Relaxed point defects in Ba2TaMoO6 (Fm-3m)

Each is one defect in a periodic cell, named by the atoms that it adds and removes. Nearby atoms may have rearranged, and its site needn't be the most stable one. Unless it was free, the lattice is the bulk crystal's, which may come from another functional.

One interstitial H atom (Ba4HMo2O12Ta2), relaxed in r2SCAN with the lattice free:
21
Lattice="4.1904 4.1391 0 4.1463 -4.0942 0 0 0 -8.2048" pbc="T T T"
O 0.014 0.012 -6.222
O 4.211 0.033 -6.112
Ba 2.099 2.06 -6.103
Ba 6.253 2.034 -6.001
O 4.182 -1.994 -4.111
Mo 0.019 -0.01 -4.111
O 2.157 0 -4.111
Ta 4.172 0.006 -4.111
O 6.214 0.014 -4.111
O 4.181 2.019 -4.111
Ba 6.253 2.034 -2.221
O 4.211 0.033 -2.11
Ba 2.099 2.06 -2.118
O 0.014 0.012 -2
O 4.107 -2.06 -0.009
H 2.201 -0.898 -0.009
O 6.322 -0.002 -0.009
O 2.091 0.06 -0.009
Mo 4.295 0.066 -0.009
Ta 8.229 0.072 -0.009
O 4.332 2.181 -0.009
